Relaxed structures from a DFT study of these cases:
- Hf(NO3)4 adsorbed on a full inhibitor layer of acetic acid (bound by AcOH + NH2* → C2H3O2* + NH3; 4.3 per nm²) on amorphous Si3N4 with 4.3 NH2 and 4.3 NH per nm²
- the reaction N-H* + Hf(NO3)4 → N-Hf(NO3)3* + HNO3 at a full inhibitor layer of acetic acid (bound by AcOH + NH2* → C2H3O2* + NH3; 4.3 per nm²) on amorphous Si3N4 with 4.3 NH2 and 4.3 NH per nm²
- the reaction [C2H3O2]* + Hf(NO3)4 → NO3* + [C2H3O2]Hf(NO3)3 at a full inhibitor layer of acetic acid (bound by AcOH + NH2* → C2H3O2* + NH3; 4.3 per nm²) on amorphous Si3N4 with 4.3 NH2 and 4.3 NH per nm²
- Hf(NO3)4 adsorbed on a full inhibitor layer of acetic acid (bound by AcOH + NH2* → C2H3O2* + NH3; 4.3 per nm²), less one molecule per cell, on amorphous Si3N4 with 4.3 NH2 and 4.3 NH per nm²
- the reaction N-H* + Hf(NO3)4 → N-Hf(NO3)3* + HNO3 at a full inhibitor layer of acetic acid (bound by AcOH + NH2* → C2H3O2* + NH3; 4.3 per nm²), less one molecule per cell, on amorphous Si3N4 with 4.3 NH2 and 4.3 NH per nm²
- the reaction [C2H3O2]* + Hf(NO3)4 → NO3* + [C2H3O2]Hf(NO3)3 at a full inhibitor layer of acetic acid (bound by AcOH + NH2* → C2H3O2* + NH3; 4.3 per nm²), less one molecule per cell, on amorphous Si3N4 with 4.3 NH2 and 4.3 NH per nm²

They can include metastable forms and reference structures, such as a clean host or a free molecule. Learned potentials proposed many of the starting structures, and made any amorphous part.

A slab (C8H32N42O8Si31), relaxed in r2SCAN+rVV10 with the first 39 atoms held:
121
Lattice="10.7284 0 0 0.5929 10.8538 0 0 0 25" pbc="T T F"
H 2.188 4.547 6
H 5.754 2.33 6.18
H 10.494 4.261 6.169
H 3.997 7.335 6.398
H 6.981 8.052 6.418
H 3.483 2.948 6.589
H 6.258 10.457 6.727
H 5.228 4.859 6.786
Si 1.007 4.577 6.898
H 1.956 8.568 7.009
H 10.335 1.802 7.179
N 3.734 6.919 7.282
Si 5.192 1.868 7.478
N 3.711 2.662 7.536
N 8.811 6.255 7.483
H 2.967 10.382 7.474
N 5.474 0.144 7.553
H 8.732 0.884 7.606
H 11.187 8.916 7.608
N 0.959 6.191 7.706
Si 7.428 7.49 7.714
N 8.138 0.096 7.828
Si 4.791 5.75 7.882
Si 2.231 7.385 7.867
N 10.335 8.554 8.019
N 1.193 3.546 8.275
Si 10.277 6.88 8.401
N 3.258 10.443 8.433
Si 10.619 2.415 8.501
N 6.178 6.616 8.522
Si 6.697 0.455 8.707
N 6.376 2.136 8.839
Si 2.889 3.427 8.774
Si 9.291 9.658 8.783
Si 8.696 4.95 8.914
N 7.897 8.588 8.904
N 9.094 3.269 8.985
N 3.942 4.813 9.137
N 2.371 7.853 9.543
Si 2.259 0.796 9.614
N 0.538 1.14 9.565
Si 3.478 9.263 9.638
Si 7.493 3.033 9.833
N 9.802 5.959 9.784
N 7.27 4.74 9.884
N 3.084 2.263 9.991
N 4.976 8.645 10.031
Si 6.636 8.918 10.035
Si 6.42 6.199 10.213
N 7.106 10.529 10.344
N 9.646 10.513 10.317
Si 3.932 5.092 10.828
N 3.403 10.562 10.813
Si 10.522 0.265 10.903
Si 1.96 7.075 11.107
N 7.042 7.588 11.08
N 5.008 6.291 11.234
N 2.301 5.344 11.275
Si 10.03 5.751 11.448
N 7.763 2.461 11.456
Si 8.429 10.318 11.513
Si 3.666 2.452 11.609
N 4.655 3.796 11.638
Si 4.698 7.941 11.64
N 0.95 9.683 11.632
N 11.103 7.057 11.749
N 10.523 4.111 11.81
N 3.029 7.997 12.148
N 4.741 1.255 12.182
N 10.479 1.367 12.271
Si 9.414 2.779 12.297
Si 1.443 4.229 12.306
Si 4.366 10.705 12.262
Si 10.63 8.565 12.447
N 8.948 8.845 12.38
Si 6.442 1.72 12.485
N 2.215 2.698 12.545
N 8.706 5.999 12.495
Si 7.928 7.482 12.504
H 4.896 4.105 12.577
N 5.266 9.281 12.612
N 7.397 0.379 12.889
Si 2.129 9.36 12.858
Si 1.279 1.393 13.192
H 8.6 5.311 13.239
N 2.928 10.838 13.321
H 5.543 9.149 13.575
H 7.839 10.698 13.731
O 6.244 2.746 13.81
N 9.004 3.31 13.878
O 1.329 4.893 13.873
O 6.924 7.502 13.855
N 0.859 8.789 13.888
O 3.526 5.268 14.173
H 8.396 2.74 14.446
H 9.812 3.59 14.419
C 2.386 5.3 14.586
H 0.94 8.102 14.624
O 0.733 1.75 14.735
C 5.831 2.24 15
C 7.27 7.12 15.106
O 5.691 1.054 15.187
O 8.401 6.844 15.422
H 4.883 4.015 15.639
H 5.282 6.507 15.551
O 2.652 2.442 15.694
C 1.487 2.143 15.779
C 5.632 3.316 16.014
C 2.011 5.776 15.958
H 0.963 6.065 16.017
C 6.076 7.101 16.01
H 6.567 3.871 16.137
H 5.698 8.121 16.12
H 2.663 6.596 16.255
H 2.185 4.946 16.648
H 10.572 2.872 16.926
C 0.68 2.18 17.044
H 5.308 2.885 16.956
H 6.347 6.707 16.986
H 0.251 1.194 17.229
H 1.303 2.486 17.88

A slab (C8H32HfN46O20Si31), relaxed in r2SCAN+rVV10 with the first 39 atoms held:
138
Lattice="10.7284 0 0 0.5929 10.8538 0 0 0 27.5" pbc="T T F"
H 2.188 4.547 6
H 5.754 2.33 6.18
H 10.494 4.261 6.169
H 3.997 7.335 6.398
H 6.981 8.052 6.417
H 3.483 2.948 6.589
H 6.258 10.457 6.727
H 5.228 4.859 6.786
Si 1.007 4.577 6.898
H 1.956 8.568 7.009
H 10.335 1.802 7.178
N 3.734 6.919 7.282
Si 5.192 1.868 7.478
N 3.711 2.662 7.536
N 8.811 6.255 7.483
H 2.967 10.382 7.474
N 5.474 0.144 7.553
H 8.732 0.884 7.605
H 11.187 8.916 7.608
N 0.959 6.191 7.706
Si 7.428 7.49 7.714
N 8.138 0.096 7.828
Si 4.791 5.75 7.882
Si 2.231 7.385 7.867
N 10.335 8.554 8.019
N 1.193 3.546 8.275
Si 10.277 6.88 8.401
N 3.258 10.443 8.433
Si 10.619 2.415 8.501
N 6.178 6.616 8.522
Si 6.697 0.455 8.707
N 6.376 2.136 8.839
Si 2.889 3.427 8.774
Si 9.291 9.658 8.783
Si 8.696 4.95 8.914
N 7.897 8.588 8.904
N 9.094 3.269 8.985
N 3.942 4.813 9.137
N 2.371 7.853 9.543
Si 2.265 0.799 9.613
N 0.546 1.148 9.566
Si 3.473 9.266 9.643
Si 7.498 3.031 9.834
N 9.803 5.952 9.791
N 7.271 4.741 9.887
N 3.102 2.255 9.981
Si 6.63 8.916 10.034
N 4.968 8.649 10.057
Si 6.407 6.191 10.21
N 7.101 10.529 10.34
N 9.649 10.535 10.303
Si 3.929 5.079 10.831
N 3.408 10.569 10.815
Si 10.531 0.263 10.895
Si 1.958 7.06 11.103
N 7.038 7.575 11.069
N 4.996 6.29 11.235
N 2.292 5.329 11.26
N 7.781 2.46 11.448
Si 10.037 5.741 11.46
Si 8.429 10.347 11.495
Si 3.679 2.433 11.602
N 4.669 3.777 11.611
N 0.96 9.668 11.597
N 11.104 7.053 11.74
Si 4.664 7.933 11.658
N 10.525 4.115 11.86
N 4.743 1.238 12.213
N 2.998 7.986 12.169
N 10.487 1.346 12.279
Si 9.423 2.759 12.325
Si 1.463 4.218 12.324
N 8.953 8.858 12.315
Si 4.359 10.685 12.27
Si 10.627 8.566 12.403
Si 6.452 1.738 12.49
N 2.219 2.668 12.517
H 4.92 4.082 12.549
N 8.728 6.029 12.531
Si 7.943 7.507 12.461
N 5.255 9.25 12.65
N 7.404 0.391 12.876
Si 2.083 9.341 12.885
Si 1.286 1.38 13.191
H 8.514 5.302 13.209
N 2.908 10.803 13.329
O 6.247 2.858 13.731
H 5.348 9.126 13.653
H 7.949 10.771 13.767
N 9.028 3.221 13.931
O 1.484 4.809 13.912
O 7.027 7.495 13.916
N 0.788 8.759 13.915
O 3.697 5.197 13.994
H 9.81 3.653 14.411
H 8.661 2.498 14.54
C 2.631 5.075 14.561
O 0.802 1.791 14.752
C 6.169 2.439 15.009
C 7.55 7.743 15.087
O 8.592 8.411 15.18
O 6.312 1.275 15.303
O 9.858 10.777 15.405
O 2.895 1.986 15.516
H 5.459 4.385 15.537
O 10.493 6.537 15.452
H 3.63 0.407 15.621
C 1.694 2.02 15.723
O 4.765 10.435 15.708
Hf 10.641 8.73 15.757
C 5.968 3.538 15.993
C 2.494 5.198 16.044
H 5.774 7.226 16.115
H 7.08 6.057 16.201
C 6.851 7.127 16.237
H 6.963 3.843 16.334
H 2.731 6.219 16.341
O 1.681 10.053 16.332
H 1.498 4.947 16.393
H 3.23 4.538 16.504
N 9.949 6.238 16.589
N 9.048 0.187 16.651
H 5.426 3.15 16.853
O 9.645 5.106 16.869
N 5.508 10.629 16.876
O 8.682 1.255 17.037
H 0.2 2.938 16.957
O 6.391 9.824 17.018
C 1.077 2.299 17.051
O 1.527 8.055 17.077
N 2.18 9.172 17.116
H 7.187 7.544 17.178
O 9.765 7.235 17.347
O 9.887 10.043 17.424
H 0.746 1.348 17.471
O 4.591 0.681 17.591
H 1.817 2.729 17.72
O 3.129 9.344 17.815

A slab (C8H31HfN45O17Si31), relaxed in r2SCAN+rVV10 with the first 39 atoms held:
133
Lattice="10.7284 0 0 0.5929 10.8538 0 0 0 27.5" pbc="T T F"
H 2.188 4.547 6
H 5.754 2.33 6.18
H 10.494 4.261 6.169
H 3.997 7.335 6.398
H 6.981 8.052 6.417
H 3.483 2.948 6.589
H 6.258 10.457 6.727
H 5.228 4.859 6.786
Si 1.007 4.577 6.898
H 1.956 8.568 7.009
H 10.335 1.802 7.178
N 3.734 6.919 7.282
Si 5.192 1.868 7.478
N 3.711 2.662 7.536
N 8.811 6.255 7.483
H 2.967 10.382 7.474
N 5.474 0.144 7.553
H 8.732 0.884 7.605
H 11.187 8.916 7.608
N 0.959 6.191 7.706
Si 7.428 7.49 7.714
N 8.138 0.096 7.828
Si 4.791 5.75 7.882
Si 2.231 7.385 7.867
N 10.335 8.554 8.019
N 1.193 3.546 8.275
Si 10.277 6.88 8.401
N 3.258 10.443 8.433
Si 10.619 2.415 8.501
N 6.178 6.616 8.522
Si 6.697 0.455 8.707
N 6.376 2.136 8.839
Si 2.889 3.427 8.774
Si 9.291 9.658 8.783
Si 8.696 4.95 8.914
N 7.897 8.588 8.904
N 9.094 3.269 8.985
N 3.942 4.813 9.137
N 2.371 7.853 9.543
Si 2.264 0.8 9.612
N 0.546 1.153 9.568
Si 3.471 9.267 9.642
Si 7.492 3.031 9.843
N 9.8 5.955 9.792
N 7.27 4.741 9.888
N 3.104 2.256 9.978
Si 6.631 8.914 10.034
N 4.969 8.651 10.055
Si 6.409 6.192 10.212
N 7.103 10.526 10.336
N 9.65 10.543 10.298
Si 3.935 5.078 10.833
N 3.403 10.567 10.813
Si 10.528 0.277 10.898
Si 1.963 7.057 11.101
N 7.039 7.576 11.075
N 4.997 6.293 11.235
N 2.3 5.33 11.261
N 7.761 2.468 11.469
Si 10.038 5.74 11.46
Si 8.434 10.335 11.484
Si 3.68 2.437 11.597
N 4.677 3.779 11.624
N 0.962 9.673 11.58
N 11.109 7.05 11.738
Si 4.662 7.936 11.652
N 10.531 4.114 11.849
N 4.741 1.234 12.184
N 2.998 7.989 12.166
N 10.482 1.355 12.287
Si 9.417 2.771 12.33
Si 1.466 4.22 12.323
N 8.964 8.849 12.301
Si 4.351 10.694 12.268
Si 10.636 8.566 12.388
Si 6.443 1.708 12.5
N 2.223 2.674 12.511
N 8.726 6.019 12.531
Si 7.957 7.498 12.463
H 4.893 4.089 12.571
N 5.245 9.256 12.648
N 7.398 0.361 12.863
Si 2.086 9.357 12.865
Si 1.288 1.397 13.206
H 8.555 5.296 13.231
N 2.908 10.813 13.326
H 5.296 9.109 13.649
H 7.962 10.742 13.752
O 6.25 2.686 13.852
N 9.009 3.307 13.906
O 1.469 4.83 13.906
O 7.048 7.588 13.925
N 0.792 8.776 13.899
O 3.69 5.166 14.015
H 9.817 3.638 14.421
H 8.476 2.7 14.513
C 2.611 5.094 14.566
O 0.8 1.832 14.742
C 5.918 2.134 15.048
C 7.439 8.171 15.021
O 5.815 0.937 15.2
O 8.601 8.581 15.156
O 9.282 0.044 15.254
O 2.863 2.223 15.548
O 10.46 6.662 15.533
C 1.674 2.149 15.73
H 5.192 4.006 15.718
Hf 10.653 8.866 15.73
H 5.558 7.719 15.925
C 2.445 5.294 16.037
H 6.088 9.422 16.018
C 5.773 3.17 16.108
C 6.413 8.374 16.073
O 1.682 10.211 16.199
H 2.665 6.333 16.281
H 6.771 3.543 16.358
H 1.443 5.056 16.375
N 9.002 0.366 16.467
H 3.173 4.664 16.547
N 9.906 6.446 16.68
O 8.538 1.429 16.767
H 10.826 3.025 16.89
N 2.308 9.314 16.854
C 0.979 2.4 17.031
H 5.309 2.738 16.988
O 9.575 5.347 17.036
O 1.622 8.221 16.972
H 6.857 8.233 17.057
O 3.407 9.446 17.301
O 9.865 10.295 17.315
H 0.64 1.446 17.437
O 9.748 7.501 17.375
H 1.666 2.857 17.738

A slab (C8H32N42O8Si31), relaxed in r2SCAN+rVV10 with the first 39 atoms held:
121
Lattice="10.7284 0 0 0.5929 10.8538 0 0 0 25" pbc="T T F"
H 2.188 4.547 6
H 5.754 2.33 6.18
H 10.494 4.261 6.169
H 3.997 7.335 6.398
H 6.981 8.052 6.418
H 3.483 2.948 6.589
H 6.258 10.457 6.727
H 5.228 4.859 6.786
Si 1.007 4.577 6.898
H 1.956 8.568 7.009
H 10.335 1.802 7.179
N 3.734 6.919 7.282
Si 5.192 1.868 7.478
N 3.711 2.662 7.536
N 8.811 6.255 7.483
H 2.967 10.382 7.474
N 5.474 0.144 7.553
H 8.732 0.884 7.606
H 11.187 8.916 7.608
N 0.959 6.191 7.706
Si 7.428 7.49 7.714
N 8.138 0.096 7.828
Si 4.791 5.75 7.882
Si 2.231 7.385 7.867
N 10.335 8.554 8.019
N 1.193 3.546 8.275
Si 10.277 6.88 8.401
N 3.258 10.443 8.433
Si 10.619 2.415 8.501
N 6.178 6.616 8.522
Si 6.697 0.455 8.707
N 6.376 2.136 8.839
Si 2.889 3.427 8.774
Si 9.291 9.658 8.783
Si 8.696 4.95 8.914
N 7.897 8.588 8.904
N 9.094 3.269 8.985
N 3.942 4.813 9.137
N 2.371 7.853 9.543
Si 2.259 0.796 9.616
N 0.539 1.146 9.572
Si 3.477 9.263 9.638
Si 7.49 3.032 9.841
N 9.798 5.961 9.782
N 7.273 4.742 9.891
N 3.089 2.261 9.988
N 4.976 8.643 10.025
Si 6.635 8.921 10.032
Si 6.421 6.2 10.214
N 7.108 10.53 10.338
N 9.649 10.521 10.314
Si 3.939 5.085 10.831
N 3.403 10.56 10.815
Si 10.519 0.28 10.913
Si 1.971 7.066 11.103
N 7.035 7.593 11.085
N 5.012 6.289 11.241
N 2.311 5.339 11.279
Si 10.038 5.745 11.443
N 7.75 2.462 11.471
Si 8.432 10.317 11.504
Si 3.665 2.449 11.606
N 4.663 3.79 11.64
Si 4.705 7.944 11.635
N 0.948 9.696 11.64
N 11.111 7.055 11.726
N 10.53 4.104 11.786
N 3.034 7.996 12.143
N 4.735 1.25 12.179
N 10.467 1.374 12.288
Si 9.404 2.794 12.311
Si 1.442 4.225 12.307
Si 4.354 10.707 12.271
Si 10.639 8.555 12.427
N 8.958 8.844 12.364
Si 6.436 1.704 12.494
N 2.22 2.694 12.543
N 8.734 6.019 12.507
Si 7.935 7.489 12.505
H 4.887 4.095 12.585
N 5.258 9.285 12.612
N 7.387 0.358 12.885
Si 2.13 9.355 12.854
Si 1.27 1.409 13.218
H 8.57 5.339 13.246
N 2.911 10.838 13.328
H 5.601 9.174 13.555
H 7.793 10.658 13.709
O 6.232 2.682 13.861
N 8.989 3.277 13.88
O 1.292 4.893 13.862
O 7.001 7.598 13.895
N 0.871 8.733 13.876
H 8.062 3.266 14.268
O 3.492 5.037 14.27
H 9.653 3.768 14.459
H 1.004 7.97 14.524
H 9.351 0.562 14.67
O 0.919 1.948 14.738
C 2.343 5.085 14.668
C 6.75 6.718 14.896
C 5.766 2.105 15.006
O 7.353 5.685 15.039
O 5.566 0.915 15.088
H 4.698 7.066 15.208
C 9.889 0.543 15.621
H 11.109 10.504 15.6
C 10.733 1.766 15.727
H 4.863 3.864 15.75
C 5.63 7.193 15.766
H 5.743 8.25 16.007
C 5.562 3.1 16.095
C 1.938 5.333 16.083
H 1.178 6.115 16.134
H 6.503 3.616 16.298
H 9.189 0.506 16.451
H 1.465 4.422 16.465
O 10.676 2.578 16.615
H 2.8 5.599 16.688
H 5.58 6.593 16.671
H 5.193 2.602 16.985

A slab (C8H32HfN46O20Si31), relaxed in r2SCAN+rVV10 with the first 39 atoms held:
138
Lattice="10.7284 0 0 0.5929 10.8538 0 0 0 27.5" pbc="T T F"
H 2.188 4.547 6
H 5.754 2.33 6.18
H 10.494 4.261 6.169
H 3.997 7.335 6.398
H 6.981 8.052 6.417
H 3.483 2.948 6.589
H 6.258 10.457 6.727
H 5.228 4.859 6.786
Si 1.007 4.577 6.898
H 1.956 8.568 7.009
H 10.335 1.802 7.178
N 3.734 6.919 7.282
Si 5.192 1.868 7.478
N 3.711 2.662 7.536
N 8.811 6.255 7.483
H 2.967 10.382 7.474
N 5.474 0.144 7.553
H 8.732 0.884 7.605
H 11.187 8.916 7.608
N 0.959 6.191 7.706
Si 7.428 7.49 7.714
N 8.138 0.096 7.828
Si 4.791 5.75 7.882
Si 2.231 7.385 7.867
N 10.335 8.554 8.019
N 1.193 3.546 8.275
Si 10.277 6.88 8.401
N 3.258 10.443 8.433
Si 10.619 2.415 8.501
N 6.178 6.616 8.522
Si 6.697 0.455 8.707
N 6.376 2.136 8.839
Si 2.889 3.427 8.774
Si 9.291 9.658 8.783
Si 8.696 4.95 8.914
N 7.897 8.588 8.904
N 9.094 3.269 8.985
N 3.942 4.813 9.137
N 2.371 7.853 9.543
Si 2.259 0.795 9.616
N 0.537 1.144 9.573
Si 3.48 9.262 9.637
Si 7.495 3.032 9.838
N 9.802 5.956 9.785
N 7.271 4.74 9.884
N 3.088 2.26 9.987
N 4.975 8.642 10.032
Si 6.636 8.915 10.036
Si 6.421 6.198 10.214
N 7.104 10.527 10.342
N 9.643 10.515 10.319
Si 3.936 5.091 10.828
N 3.406 10.561 10.812
Si 10.519 0.267 10.908
Si 1.959 7.073 11.103
N 7.047 7.584 11.077
N 5.008 6.293 11.238
N 2.304 5.344 11.269
N 7.767 2.461 11.46
Si 10.026 5.746 11.45
Si 8.423 10.318 11.512
Si 3.678 2.452 11.6
N 4.67 3.794 11.625
Si 4.692 7.941 11.642
N 0.947 9.679 11.622
N 11.101 7.055 11.74
N 10.524 4.109 11.818
N 4.742 1.253 12.182
N 3.022 7.993 12.154
N 10.484 1.362 12.291
Si 9.412 2.783 12.324
Si 1.446 4.234 12.304
Si 4.364 10.706 12.264
Si 10.623 8.561 12.431
N 8.94 8.843 12.383
Si 6.446 1.724 12.492
N 2.225 2.704 12.534
N 8.71 5.999 12.504
Si 7.921 7.475 12.51
H 4.915 4.095 12.566
N 5.261 9.281 12.613
N 7.398 0.379 12.885
Si 2.117 9.359 12.855
Si 1.293 1.398 13.173
H 8.609 5.331 13.269
N 2.915 10.835 13.314
H 5.557 9.149 13.57
H 7.85 10.71 13.736
O 6.246 2.738 13.817
N 9.002 3.295 13.895
O 1.348 4.946 13.853
O 6.928 7.519 13.863
N 0.837 8.794 13.881
O 3.559 5.166 14.148
H 9.775 3.645 14.446
H 8.432 2.711 14.489
C 2.422 5.369 14.528
H 0.925 8.107 14.614
O 0.798 1.92 14.728
C 5.868 2.214 15.012
C 7.039 6.851 15.043
O 5.701 1.026 15.169
H 9.08 9.425 15.232
H 4.992 6.447 15.337
O 2.922 2.05 15.377
O 8.024 6.238 15.364
N 1.793 2.408 15.578
H 4.996 4.001 15.707
H 7.422 9.779 15.743
C 2.096 6.1 15.794
H 2.592 7.073 15.779
H 1.025 6.21 15.94
C 5.792 6.984 15.856
H 5.492 8.032 15.929
C 5.727 3.269 16.053
C 8.421 9.515 16.101
H 6.682 3.791 16.165
O 1.386 3.15 16.437
O 8.508 0.937 16.469
H 2.509 5.543 16.636
H 8.4 8.584 16.659
H 5.941 6.564 16.846
H 5.417 2.83 16.996
C 8.898 10.625 16.95
O 9.316 3.399 17.059
O 0.414 0.744 17.414
O 10.239 5.276 17.7
N 9.956 4.142 17.897
O 9.15 10.463 18.194
Hf 9.34 1.613 18.33
N 0.962 0.432 18.549
O 2.604 10.742 18.641
O 7.31 2.314 18.777
O 10.259 3.503 18.985
O 0.231 0.775 19.553
N 7.385 2.029 20.044
O 8.536 1.545 20.364
O 6.496 2.2 20.808

A slab (C6H29N43O9Si31), relaxed in r2SCAN+rVV10 with the first 39 atoms held:
118
Lattice="10.7284 0 0 0.5929 10.8538 0 0 0 27.5" pbc="T T F"
H 2.188 4.547 6
H 5.754 2.33 6.18
H 10.494 4.261 6.169
H 3.997 7.335 6.398
H 6.981 8.052 6.417
H 3.483 2.948 6.589
H 6.258 10.457 6.727
H 5.228 4.859 6.786
Si 1.007 4.577 6.898
H 1.956 8.568 7.009
H 10.335 1.802 7.178
N 3.734 6.919 7.282
Si 5.192 1.868 7.478
N 3.711 2.662 7.536
N 8.811 6.255 7.483
H 2.967 10.382 7.474
N 5.474 0.144 7.553
H 8.732 0.884 7.605
H 11.187 8.916 7.608
N 0.959 6.191 7.706
Si 7.428 7.49 7.714
N 8.138 0.096 7.828
Si 4.791 5.75 7.882
Si 2.231 7.385 7.867
N 10.335 8.554 8.019
N 1.193 3.546 8.275
Si 10.277 6.88 8.401
N 3.258 10.443 8.433
Si 10.619 2.415 8.501
N 6.178 6.616 8.522
Si 6.697 0.455 8.707
N 6.376 2.136 8.839
Si 2.889 3.427 8.774
Si 9.291 9.658 8.783
Si 8.696 4.95 8.914
N 7.897 8.588 8.904
N 9.094 3.269 8.985
N 3.942 4.813 9.137
N 2.371 7.853 9.543
Si 2.26 0.795 9.616
N 0.539 1.142 9.57
Si 3.482 9.261 9.636
Si 7.491 3.034 9.839
N 9.798 5.961 9.787
N 7.27 4.742 9.882
N 3.085 2.262 9.991
N 4.978 8.638 10.026
Si 6.637 8.917 10.035
Si 6.421 6.198 10.212
N 7.106 10.528 10.34
N 9.644 10.518 10.316
Si 3.935 5.091 10.829
N 3.412 10.559 10.812
Si 10.518 0.269 10.905
Si 1.964 7.071 11.104
N 7.05 7.582 11.078
N 5.011 6.291 11.239
N 2.304 5.341 11.273
Si 10.038 5.739 11.446
N 7.755 2.481 11.47
Si 8.424 10.314 11.512
Si 3.677 2.451 11.604
N 4.663 3.796 11.63
Si 4.697 7.941 11.638
N 0.955 9.685 11.622
N 11.109 7.051 11.745
N 10.525 4.1 11.803
N 3.03 7.997 12.146
N 4.746 1.254 12.179
N 10.486 1.366 12.283
Si 9.397 2.768 12.33
Si 1.441 4.227 12.304
Si 4.375 10.706 12.261
Si 10.637 8.563 12.432
N 8.957 8.843 12.368
Si 6.447 1.722 12.506
N 2.226 2.7 12.545
N 8.718 5.997 12.504
Si 7.939 7.483 12.499
H 4.911 4.099 12.569
N 5.264 9.277 12.608
N 7.367 0.353 12.876
Si 2.131 9.361 12.851
Si 1.294 1.389 13.165
N 2.928 10.839 13.317
H 8.725 5.457 13.364
H 5.638 9.173 13.541
O 6.2 2.755 13.819
H 7.944 10.746 13.771
N 8.941 3.082 13.927
O 1.341 4.894 13.871
O 7.001 7.571 13.891
N 0.86 8.788 13.877
H 8.079 3.536 14.173
O 3.539 5.262 14.155
C 2.4 5.307 14.573
H 0.951 8.111 14.619
O 0.691 1.811 14.707
H 9.615 3.072 14.674
C 5.812 2.221 15.009
C 6.921 6.765 14.974
O 5.667 1.032 15.16
O 7.669 5.838 15.173
H 4.859 6.937 15.332
O 2.725 2.253 15.497
N 1.537 2.306 15.7
H 4.939 4.029 15.681
C 2.04 5.804 15.943
C 5.788 7.163 15.863
C 5.626 3.268 16.054
H 0.968 5.947 16.058
H 5.816 8.236 16.061
H 6.581 3.765 16.237
H 2.583 6.726 16.153
O 0.952 2.742 16.656
H 2.369 5.058 16.671
H 5.822 6.6 16.791
H 5.246 2.816 16.965

A molecule (C2H3HfN3O11), relaxed in r2SCAN+rVV10:
20
C2H3HfN3O11
C -1.285 -2.141 -2.278
C -0.726 -1.191 -1.288
O -0.464 0.019 -1.583
O -0.479 -1.562 -0.086
H -2.195 -2.584 -1.873
H -0.572 -2.954 -2.422
H -1.484 -1.644 -3.222
Hf 0.239 0.409 0.421
O -0.764 0.06 2.338
N -1.854 0.656 1.992
O -2.804 0.762 2.692
O -1.795 1.13 0.782
O 2.219 -0.031 -0.401
N 2.637 -0.642 0.669
O 3.715 -1.122 0.771
O 1.744 -0.664 1.6
O 0.506 2.344 -0.571
N 0.985 2.937 0.471
O 1.319 4.074 0.493
O 1.058 2.144 1.497
